Relaxed surfaces of SrPb4Te5 (I4/m)

Miller indices refer to the conventional cell with roughly a = 10.3 Å, c = 6.5 Å. A slab's termination, or an adsorbate's site, needn't be the most stable one. Unless it was free, the lattice is the bulk crystal's, which may come from another functional.

A (001) slab (16 Pb, 4 Sr and 20 Te atoms), relaxed in r2SCAN+rVV10:
40
Lattice="10.3345 0 0 0 10.3345 0 0 0 25.186" pbc="T T F"
Te 0 0 7.63
Te 6.193 2.046 7.666
Te 2.046 4.141 7.666
Te 8.288 6.193 7.666
Te 4.141 8.288 7.666
Sr 5.167 5.167 7.752
Pb 3.05 1.043 7.904
Pb 9.291 3.05 7.904
Pb 1.043 7.284 7.904
Pb 7.284 9.291 7.904
Pb 6.208 2.082 10.743
Pb 2.082 4.126 10.743
Pb 8.252 6.208 10.743
Pb 4.126 8.252 10.743
Sr 0 0 10.904
Te 3.136 1.03 10.942
Te 9.305 3.136 10.942
Te 1.03 7.199 10.942
Te 7.199 9.305 10.942
Te 5.167 5.167 10.966
Te 0 0 14.22
Te 6.197 2.032 14.244
Te 2.032 4.138 14.244
Te 8.303 6.197 14.244
Te 4.138 8.303 14.244
Sr 5.167 5.167 14.282
Pb 3.085 1.041 14.443
Pb 9.294 3.085 14.443
Pb 1.041 7.249 14.443
Pb 7.249 9.294 14.443
Pb 6.21 2.117 17.282
Pb 2.117 4.124 17.282
Pb 8.218 6.21 17.282
Pb 4.124 8.218 17.282
Sr 0 0 17.434
Te 3.121 1.026 17.52
Te 9.309 3.121 17.52
Te 1.026 7.214 17.52
Te 7.214 9.309 17.52
Te 5.167 5.167 17.556

A (130) slab (16 Pb, 4 Sr and 20 Te atoms), relaxed in r2SCAN+rVV10:
40
Lattice="6.524 0 0 3.262 16.3403 0 0 0 25.2859" pbc="T T F"
Te 6.463 0.003 7.691
Te 3.308 3.258 7.745
Te 6.46 6.523 7.732
Te 3.259 9.791 7.684
Te 6.555 13.075 7.735
Sr 6.521 9.802 7.803
Pb 6.481 3.207 7.935
Pb 3.305 6.524 7.92
Pb 3.204 13.149 7.936
Pb 6.556 16.325 7.935
Pb 3.238 3.23 10.813
Pb 6.529 6.572 10.834
Pb 3.244 9.813 10.782
Sr 6.511 0.004 10.945
Pb 6.535 13.014 10.879
Te 6.561 3.291 10.994
Te 3.214 6.533 10.972
Te 6.56 9.791 11.03
Te 3.23 13.057 10.988
Te 6.512 16.325 10.996
Te 0.048 0.003 14.314
Te 3.225 3.245 14.292
Sr 3.275 6.532 14.341
Te 6.536 6.552 14.29
Te 3.294 9.819 14.298
Te 6.488 13.086 14.255
Pb 6.513 9.862 14.407
Pb 6.548 3.306 14.473
Pb 3.28 13.063 14.504
Pb 6.519 16.304 14.452
Pb 6.481 0.012 17.366
Pb 3.305 3.33 17.351
Pb 6.492 6.551 17.351
Pb 3.32 9.727 17.35
Te 6.478 3.278 17.541
Sr 6.527 13.075 17.482
Te 3.326 0.013 17.554
Te 3.323 6.534 17.595
Te 6.493 9.802 17.551
Te 3.265 13.086 17.602

A (110) slab (8 Pb, 2 Sr and 10 Te atoms), relaxed in r2SCAN+rVV10:
20
Lattice="6.524 0 0 3.262 7.3076 0 0 0 28.6228" pbc="T T F"
Te 3.262 5.878 7.706
Pb 6.524 5.835 8.005
Te 6.524 3.034 9.134
Pb 3.262 3.265 9.197
Sr 6.524 0.043 10.592
Te 6.524 7.306 10.696
Te 3.262 4.371 12.1
Pb 6.524 4.385 12.052
Pb 3.262 1.41 13.628
Te 6.524 1.472 13.614
Te 6.524 5.835 15.009
Pb 3.262 5.898 14.994
Te 3.262 2.936 16.523
Pb 6.524 2.923 16.571
Te 6.524 0.002 17.927
Sr 6.524 7.264 18.031
Pb 3.262 4.043 19.426
Te 6.524 4.274 19.489
Pb 6.524 1.472 20.618
Te 3.262 1.429 20.917

A (100) slab (12 Pb, 3 Sr and 15 Te atoms), relaxed in r2SCAN+rVV10:
30
Lattice="6.524 0 0 0 10.3345 0 0 0 29.8594" pbc="T T F"
Te 3.262 4.122 7.7
Pb 0 4.279 7.912
Te 0 7.187 8.711
Pb 3.262 6.983 8.831
Te 3.262 0.005 9.687
Sr 0 10.287 9.799
Pb 3.262 2.997 10.64
Te 0 3.111 10.75
Te 3.262 6.215 11.799
Pb 0 6.255 11.807
Pb 3.262 9.376 12.747
Te 0 9.302 12.878
Te 3.262 2.05 13.894
Pb 0 2.102 13.942
Te 0 5.167 14.93
Sr 3.262 5.167 14.93
Pb 0 8.232 15.917
Te 3.262 8.285 15.966
Te 0 1.033 16.981
Pb 3.262 0.959 17.113
Pb 0 4.079 18.052
Te 3.262 4.12 18.06
Te 0 7.223 19.109
Pb 3.262 7.338 19.219
Sr 0 0.047 20.06
Te 3.262 10.33 20.172
Pb 3.262 3.352 21.029
Te 0 3.147 21.149
Pb 0 6.055 21.948
Te 3.262 6.212 22.159
